Relaxed point defects in Ba3SrSi8O8N8 (P1)

Each is one defect in a periodic cell, named by the atoms that it adds and removes. Nearby atoms may have rearranged, and its site needn't be the most stable one. Unless it was free, the lattice is the bulk crystal's, which may come from another functional.

One interstitial Au atom (AuBa12N32O32Si32Sr4, charge +3), loosely relaxed in r2SCAN:
113
Lattice="-0.0006 -11.0043 -0.0095 9.6098 5.4976 0.0675 0.0982 0.2564 14.3221" pbc="T T T"
O 4.883 -2.543 0.832
O 7.319 -4.687 0.893
O 0.208 -2.611 0.873
O 7.212 0.832 0.949
O 2.431 0.931 0.878
O 4.695 -7.855 0.997
O 2.414 -4.82 0.995
O 0.507 -7.71 1.088
Au 2.508 -6.846 1.562
Si 4.68 -2.763 2.411
Si 7.102 -4.398 2.461
Si 2.21 1.06 2.45
Si 7.075 1.113 2.527
Si 9.468 2.748 2.504
Si 4.714 -8.243 2.571
Si 2.199 -4.341 2.58
Si 9.515 -2.703 2.625
N 5.393 -4.304 2.838
N 2.986 -2.871 2.828
N 7.814 -2.823 2.773
N 0.553 -9.773 2.854
N 2.937 -8.352 2.937
N 5.375 1.23 2.909
N 7.783 2.658 2.868
N 0.555 -4.284 2.97
N 0.564 -1.506 3.437
N 5.376 -1.537 3.438
N 2.988 -0.112 3.425
N 2.98 -5.674 3.49
N 7.776 -5.597 3.519
N 7.781 -0.107 3.542
N 5.38 -7.034 3.584
N 0.531 -7.063 3.743
Si 7.067 -1.665 3.848
Si 2.247 -1.639 3.828
Si 4.72 -5.462 3.929
Si 4.658 -0.009 3.906
Si 7.096 3.849 3.917
Si 9.446 -5.484 3.961
Si 2.206 -7.182 4.111
Si 9.415 0.038 4.084
O 7.299 -2.071 5.386
O 2.489 -1.995 5.367
O 0.084 -10.697 5.453
O 4.783 -5.095 5.479
O 4.852 0.259 5.474
O 7.312 3.505 5.467
O 2.574 -7.542 5.588
O 9.644 0.372 5.632
Ba 0.079 -2.586 6.498
Ba 4.875 -2.572 6.483
Ba 0.055 -8.222 6.623
Ba 4.952 2.745 6.67
Ba 7.256 -5.418 7.178
Ba 7.345 0.037 7.191
Ba 2.487 0.074 7.151
Ba 2.487 -5.398 7.28
O 7.356 -2.875 8.147
O 2.531 -2.832 8.073
O 7.325 2.589 8.148
O 2.51 -8.433 8.169
O 0.106 -6.018 8.231
O 4.883 -6.007 8.229
O 0.075 -0.376 8.195
O 4.902 -0.403 8.212
Si 2.243 -2.559 9.634
Si 2.239 -8.107 9.715
Si 7.052 -2.583 9.702
Si 4.654 -0.86 9.735
Si 7.052 2.911 9.7
Si 4.646 -6.399 9.774
Si 9.461 -0.893 9.841
Si 9.45 4.651 9.784
N 0.541 -2.434 9.94
N 5.348 -2.445 9.976
N 5.355 3.039 10.05
N 0.554 -7.954 10.088
N 2.943 -6.549 10.129
N 2.944 -1.015 10.064
N 7.752 -1.038 10.144
N 7.742 4.475 10.094
N 2.926 -3.769 10.715
N 0.538 -5.183 10.82
N 5.339 -5.197 10.821
N 7.719 -3.777 10.814
N 0.531 0.298 10.842
N 5.35 0.292 10.837
N 2.936 1.714 10.828
N 7.741 1.731 10.804
Si 4.638 -3.611 11.031
Si 4.661 1.86 11.108
Si 9.459 1.906 11.089
Si 7.035 -5.36 11.155
Si 2.238 -5.326 11.158
Si 9.425 -3.638 11.175
Si 2.237 0.128 11.164
Si 7.041 0.157 11.182
O 4.858 -3.144 12.562
O 4.896 2.317 12.647
O 9.69 2.402 12.613
O 7.288 -5.76 12.705
O 2.492 -5.636 12.73
O 9.606 -3.197 12.73
O 2.491 -0.259 12.715
O 7.287 -0.176 12.749
Sr 2.437 -8.205 13.239
Sr 2.485 -2.69 13.437
Sr 7.179 -2.626 13.435
Sr 7.274 2.805 13.404
Ba 5.057 -5.238 14.14
Ba 9.585 0.288 14.192
Ba 4.88 0.214 14.321
Ba 9.703 5.584 14.261

One interstitial Au atom (AuBa12N32O32Si32Sr4, charge +1), loosely relaxed in r2SCAN:
113
Lattice="-0.0006 -11.0043 -0.0095 9.6098 5.4976 0.0675 0.0982 0.2564 14.3221" pbc="T T T"
Ba 4.799 -0.024 0.037
O 5.152 -7.977 0.925
O 0.192 -2.559 0.876
O 4.998 -2.496 0.913
O 2.43 0.872 0.865
O 2.475 -4.71 1.018
O 7.281 -4.682 0.987
O 9.613 -2.386 0.954
O 7.246 0.768 0.993
Au 2.519 -6.813 1.295
Si 2.241 1.127 2.438
Si 4.774 -8.215 2.468
Si 4.691 -2.725 2.476
Si 9.429 -2.706 2.523
Si 9.486 2.767 2.514
Si 7.059 -4.386 2.558
Si 2.261 -4.338 2.632
Si 7.081 1.11 2.557
N 0.566 -9.741 2.836
N 3.003 -8.296 2.765
N 2.994 -2.809 2.83
N 5.362 -4.275 2.934
N 7.767 -2.852 2.933
N 5.394 1.246 2.948
N 7.801 2.658 2.877
N 0.58 -4.252 2.963
N 0.574 -1.48 3.448
N 5.361 -1.503 3.532
N 2.984 -0.051 3.457
N 0.563 -7.033 3.554
N 5.376 -7.013 3.565
N 7.787 -5.598 3.554
N 7.792 -0.098 3.58
N 2.961 -5.553 3.69
Si 2.264 -1.593 3.828
Si 2.256 -7.149 3.948
Si 7.053 -1.638 3.922
Si 4.65 0.046 3.947
Si 7.091 3.854 3.908
Si 4.683 -5.462 4.003
Si 9.466 -5.448 3.953
Si 9.456 0.025 4.03
O 2.526 -7.645 5.436
O 2.487 -1.95 5.38
O 0.097 -10.659 5.451
O 0.074 -5.213 5.536
O 7.264 -1.991 5.479
O 4.835 0.322 5.521
O 7.319 3.479 5.456
O 4.94 -5.185 5.566
Ba 0.098 -2.624 6.439
Ba 4.852 -2.606 6.484
Ba 9.652 -2.641 6.547
Ba 4.943 2.846 6.543
Ba 2.481 0.119 7.13
Ba 2.489 -5.461 7.169
Ba 7.265 -5.426 7.174
Ba 7.314 0.071 7.212
O 2.501 -8.367 8.121
O 2.515 -2.927 8.085
O 7.307 2.602 8.142
O 0.098 -6.006 8.217
O 7.345 -2.894 8.152
O 0.077 -0.48 8.158
O 4.891 -0.474 8.203
O 4.875 -5.987 8.251
Si 2.235 -2.605 9.639
Si 2.232 -8.097 9.682
Si 7.045 -2.602 9.706
Si 4.645 -0.9 9.735
Si 7.037 2.905 9.7
Si 4.639 -6.396 9.788
Si 9.451 -0.899 9.824
Si 9.443 4.603 9.762
N 0.536 -2.467 9.962
N 5.344 -2.471 10.007
N 2.935 -1.049 10.044
N 0.546 -7.962 10.053
N 2.935 -6.553 10.136
N 7.744 -1.05 10.138
N 5.344 3.035 10.051
N 7.736 4.463 10.098
N 0.528 -5.199 10.815
N 2.924 -3.777 10.757
N 7.719 -3.799 10.8
N 0.532 0.283 10.764
N 5.341 0.275 10.81
N 2.926 1.691 10.759
N 7.724 1.714 10.793
N 5.336 -5.212 10.857
Si 9.423 -3.667 11.127
Si 4.639 -3.624 11.086
Si 2.221 0.111 11.125
Si 4.642 1.84 11.084
Si 9.435 1.883 11.111
Si 7.038 -5.373 11.179
Si 2.224 -5.336 11.169
Si 7.03 0.144 11.185
O 4.863 -3.147 12.613
O 4.846 2.277 12.625
O 9.662 2.366 12.634
O 7.306 -5.762 12.727
O 2.47 -5.654 12.735
O 9.632 -3.258 12.675
O 2.461 -0.252 12.682
O 7.277 -0.181 12.751
Sr 2.391 -8.243 13.222
Sr 2.445 -2.671 13.466
Sr 7.199 2.817 13.532
Sr 7.308 -2.582 13.604
Ba 5.07 -5.224 14.236
Ba 9.63 0.304 14.296
Ba 9.694 5.673 14.374

One interstitial Au atom (AuBa12N32O32Si32Sr4, charge -1), loosely relaxed in r2SCAN:
113
Lattice="-0.0006 -11.0043 -0.0095 9.6098 5.4976 0.0675 0.0982 0.2564 14.3221" pbc="T T T"
Ba 0.035 -5.359 0.109
Ba 4.881 -5.43 0.067
O 9.6 -2.396 0.913
O 2.529 1.181 0.865
O 5.098 -7.878 1.009
O 7.314 -4.75 1.011
O 2.524 -4.707 0.994
O 5.175 -2.566 1.019
O 9.147 2.986 0.964
Au 2.2 -1.568 1.135
O 7.213 0.742 1.06
Si 4.707 -8.212 2.534
Si 9.457 -2.732 2.486
Si 2.285 1.175 2.458
Si 9.37 2.762 2.542
Si 2.298 -4.389 2.561
Si 7.096 -4.44 2.576
Si 4.745 -2.779 2.559
Si 7.038 1.075 2.625
N 0.581 -9.774 2.811
N 3.028 -8.333 2.907
N 0.577 -4.259 2.857
N 7.797 -2.893 2.934
N 5.422 -4.331 2.981
N 5.356 1.226 2.967
N 3.116 -2.969 3.138
N 7.761 2.556 3.135
N 0.575 -7.029 3.475
N 0.544 -1.553 3.533
N 2.966 -0.077 3.5
N 2.978 -5.626 3.575
N 7.809 -5.643 3.588
N 5.387 -1.521 3.587
N 7.797 -0.143 3.603
N 5.367 -7.043 3.663
Si 2.267 -7.165 3.882
Si 7.082 -1.681 3.927
Si 2.263 -1.639 3.881
Si 4.65 -5.484 4.014
Si 9.49 -5.468 3.956
Si 4.635 0.025 3.962
Si 9.48 0.023 3.967
Si 7.066 3.845 4.011
O 0.114 -10.626 5.45
O 2.448 -7.533 5.445
O 0.117 -5.187 5.47
O 7.284 -2.05 5.485
O 2.43 -1.876 5.472
O 4.841 0.307 5.541
O 4.848 -5.154 5.583
O 7.273 3.578 5.589
Ba 0.063 -8.117 6.431
Ba 0.064 -2.618 6.427
Ba 4.831 -2.579 6.429
Ba 4.873 2.87 6.498
Ba 2.484 -5.437 7.12
Ba 2.465 0.14 7.137
Ba 7.294 0.077 7.149
Ba 7.265 -5.36 7.196
O 2.512 -8.337 8.081
O 2.484 -2.903 8.054
O 7.356 -2.845 8.139
O 0.069 -5.964 8.157
O 4.887 -6.013 8.208
O 0.075 -0.49 8.152
O 4.915 -0.437 8.195
O 7.313 2.569 8.165
Si 2.239 -8.067 9.641
Si 2.242 -2.578 9.608
Si 7.063 -2.566 9.696
Si 4.661 -0.863 9.725
Si 7.044 2.905 9.713
Si 4.656 -6.394 9.751
Si 9.448 -0.864 9.766
Si 9.446 4.619 9.764
N 0.545 -7.931 9.971
N 0.554 -2.438 10.001
N 5.362 -2.435 9.986
N 2.941 -1.016 9.988
N 2.95 -6.531 10.087
N 7.751 -1.013 10.122
N 5.355 3.051 10.062
N 7.746 4.472 10.091
N 0.553 -5.172 10.736
N 2.967 -3.77 10.677
N 0.538 0.326 10.733
N 2.931 1.736 10.712
N 5.364 -5.195 10.78
N 7.739 -3.78 10.77
N 5.343 0.305 10.823
N 7.731 1.725 10.808
Si 4.683 -3.622 11.038
Si 2.238 -5.318 11.103
Si 9.443 -3.611 11.091
Si 2.235 0.165 11.07
Si 4.632 1.876 11.108
Si 9.434 1.88 11.119
Si 7.046 -5.354 11.172
Si 7.037 0.157 11.207
O 4.911 -3.178 12.57
O 9.69 -3.157 12.615
O 2.52 -0.229 12.586
O 4.805 2.313 12.648
O 9.671 2.308 12.649
O 7.282 -5.75 12.712
O 2.475 -5.586 12.678
O 7.289 -0.203 12.756
Sr 2.492 -2.79 13.154
Sr 2.409 -8.041 13.398
Sr 7.219 2.867 13.71
Sr 7.38 -2.548 13.755
Ba 0.103 0.191 14.155
Ba 4.817 0.154 14.32

One interstitial Au atom (AuBa12N32O32Si32Sr4, atomic moments summing to 0.7 μB), loosely relaxed in r2SCAN:
113
Lattice="-0.0006 -11.0043 -0.0095 9.6098 5.4976 0.0675 0.0982 0.2564 14.3221" pbc="T T T"
Ba 9.603 -5.491 0.119
Ba 4.834 0.025 0.068
O 0.115 -2.486 0.862
O 9.356 -2.461 0.942
O 2.465 0.839 0.925
O 7.237 -4.709 1.025
O 2.523 -4.515 0.952
O 5.041 -2.431 0.969
O 7.284 0.755 1.009
O 5.178 2.976 0.975
Au 2.36 -6.977 1.148
Si 2.282 -4.329 2.546
Si 4.697 -2.712 2.516
Si 9.39 -2.727 2.529
Si 2.269 1.125 2.497
Si 4.765 2.761 2.514
Si 9.479 2.77 2.504
Si 7.042 -4.402 2.595
Si 7.093 1.091 2.571
N 0.571 -9.748 2.844
N 3.059 -8.373 2.925
N 0.587 -4.259 2.896
N 3.013 -2.81 2.89
N 7.806 2.638 2.907
N 5.356 -4.271 2.958
N 7.757 -2.895 3.036
N 5.412 1.216 2.973
N 0.565 -7.039 3.51
N 0.575 -1.498 3.469
N 2.984 -0.077 3.517
N 5.386 -7.017 3.57
N 2.966 -5.575 3.58
N 7.792 -5.618 3.573
N 5.366 -1.514 3.604
N 7.804 -0.115 3.592
Si 2.265 -7.147 3.909
Si 2.265 -1.615 3.864
Si 7.091 3.841 3.918
Si 4.658 -5.473 3.981
Si 9.472 -5.459 3.96
Si 7.058 -1.642 3.969
Si 4.652 0.04 3.985
Si 9.48 0.028 3.991
O 2.466 -1.968 5.424
O 0.101 -10.664 5.46
O 2.478 -7.523 5.452
O 0.106 -5.191 5.495
O 7.267 -1.96 5.535
O 7.306 3.471 5.472
O 4.884 -5.2 5.554
O 4.839 0.343 5.557
Ba 0.055 -8.131 6.448
Ba 0.082 -2.626 6.432
Ba 4.857 -2.628 6.483
Ba 4.897 2.889 6.496
Ba 2.481 0.1 7.136
Ba 2.479 -5.434 7.153
Ba 7.281 -5.419 7.159
Ba 7.293 0.094 7.212
O 2.491 -8.382 8.081
O 2.514 -2.894 8.08
O 7.325 2.621 8.135
O 0.083 -6.01 8.185
O 4.898 -5.965 8.224
O 7.334 -2.91 8.157
O 0.071 -0.482 8.154
O 4.891 -0.505 8.204
Si 2.238 -8.094 9.64
Si 2.239 -2.594 9.637
Si 7.046 -2.606 9.71
Si 4.653 -0.907 9.743
Si 7.049 2.915 9.694
Si 4.65 -6.385 9.756
Si 9.45 -0.9 9.795
Si 9.445 4.611 9.761
N 0.552 -7.96 10.029
N 0.541 -2.457 9.962
N 5.351 -2.471 10.033
N 5.352 3.044 10.016
N 2.938 -6.542 10.06
N 2.945 -1.048 10.061
N 7.748 -1.049 10.124
N 7.743 4.469 10.107
N 2.93 -3.777 10.728
N 0.544 0.297 10.745
N 2.95 1.7 10.709
N 0.534 -5.193 10.767
N 5.338 -5.213 10.844
N 7.724 -3.8 10.799
N 5.356 0.282 10.792
N 7.732 1.715 10.78
Si 2.23 -5.339 11.114
Si 9.426 -3.658 11.118
Si 4.636 -3.631 11.1
Si 2.231 0.136 11.111
Si 4.664 1.85 11.055
Si 9.441 1.88 11.099
Si 7.037 -5.369 11.193
Si 7.04 0.143 11.183
O 4.836 -3.171 12.632
O 4.883 2.289 12.593
O 9.676 2.346 12.623
O 7.299 -5.755 12.738
O 2.495 -5.688 12.654
O 9.643 -3.247 12.659
O 2.469 -0.172 12.679
O 7.285 -0.193 12.741
Sr 2.435 -8.296 13.158
Sr 2.428 -2.615 13.46
Sr 7.264 2.85 13.6
Sr 7.287 -2.587 13.681
Ba 4.953 -5.281 14.283
Ba 9.694 0.261 14.282

One interstitial Au atom (AuBa12N32O32Si32Sr4, charge +2, atomic moments summing to 0.9 μB), loosely relaxed in r2SCAN:
113
Lattice="-0.0006 -11.0043 -0.0095 9.6098 5.4976 0.0675 0.0982 0.2564 14.3221" pbc="T T T"
Ba 4.788 -0.026 0.047
O 4.888 -7.937 0.94
O 7.308 -4.668 0.926
O 0.202 -2.584 0.871
O 4.939 -2.513 0.863
O 2.428 0.899 0.887
O 0.335 -7.779 1.02
O 2.45 -4.757 1
O 7.223 0.81 0.966
Au 2.463 -6.844 1.414
Si 4.69 -2.737 2.436
Si 4.73 -8.233 2.518
Si 7.089 -4.383 2.497
Si 2.231 1.091 2.463
Si 7.078 1.116 2.54
Si 9.482 2.757 2.506
Si 2.237 -4.338 2.6
Si 9.496 -2.702 2.606
N 2.996 -2.835 2.822
N 7.802 -2.828 2.838
N 0.567 -9.757 2.872
N 2.971 -8.331 2.876
N 5.386 -4.283 2.874
N 5.387 1.239 2.938
N 7.795 2.66 2.868
N 0.571 -4.272 2.958
N 0.572 -1.496 3.445
N 7.784 -5.595 3.523
N 5.376 -1.518 3.482
N 2.99 -0.087 3.457
N 5.378 -7.017 3.554
N 2.981 -5.607 3.586
N 7.791 -0.099 3.555
N 0.556 -7.042 3.676
Si 2.26 -1.622 3.832
Si 7.067 -1.648 3.878
Si 4.658 0.018 3.934
Si 7.092 3.856 3.9
Si 2.246 -7.16 4.039
Si 4.71 -5.454 3.959
Si 9.456 -5.473 3.964
Si 9.438 0.04 4.063
O 2.492 -1.989 5.376
O 7.294 -2.036 5.423
O 0.078 -10.689 5.462
O 2.563 -7.574 5.53
O 4.884 -5.135 5.519
O 4.853 0.287 5.506
O 7.309 3.497 5.451
O 0.05 -5.14 5.554
Ba 0.059 -8.178 6.547
Ba 0.085 -2.575 6.465
Ba 4.873 -2.579 6.476
Ba 4.947 2.809 6.593
Ba 2.485 0.08 7.139
Ba 2.482 -5.434 7.235
Ba 7.261 -5.429 7.167
Ba 7.326 0.037 7.196
O 2.5 -8.415 8.145
O 2.526 -2.876 8.081
O 7.352 -2.89 8.149
O 7.319 2.594 8.141
O 0.099 -6.015 8.225
O 4.877 -5.997 8.233
O 0.076 -0.418 8.186
O 4.892 -0.447 8.209
Si 2.237 -2.585 9.638
Si 2.23 -8.107 9.696
Si 7.047 -2.595 9.702
Si 4.646 -0.884 9.738
Si 7.044 2.907 9.696
Si 4.637 -6.402 9.772
Si 9.453 -0.899 9.833
Si 9.445 4.629 9.779
N 0.536 -2.451 9.95
N 5.344 -2.462 9.995
N 5.347 3.033 10.038
N 0.545 -7.962 10.072
N 2.934 -6.553 10.123
N 2.937 -1.037 10.065
N 7.745 -1.047 10.142
N 7.737 4.466 10.1
N 2.919 -3.779 10.738
N 0.529 -5.193 10.821
N 5.333 -5.21 10.831
N 7.714 -3.787 10.813
N 0.527 0.288 10.819
N 5.343 0.281 10.822
N 2.929 1.7 10.789
N 7.729 1.723 10.798
Si 4.632 -3.627 11.053
Si 4.649 1.848 11.087
Si 9.444 1.893 11.097
Si 7.03 -5.368 11.166
Si 2.227 -5.34 11.164
Si 9.421 -3.651 11.159
Si 2.228 0.12 11.151
Si 7.032 0.15 11.181
O 4.852 -3.157 12.583
O 4.876 2.296 12.625
O 9.669 2.386 12.62
O 7.289 -5.759 12.717
O 2.48 -5.666 12.73
O 9.604 -3.218 12.711
O 2.481 -0.248 12.706
O 7.279 -0.179 12.747
Sr 2.42 -8.244 13.223
Sr 2.464 -2.67 13.463
Sr 7.188 -2.618 13.482
Sr 7.232 2.816 13.468
Ba 5.068 -5.222 14.2
Ba 9.587 0.296 14.234
Ba 0.1 0.13 14.263
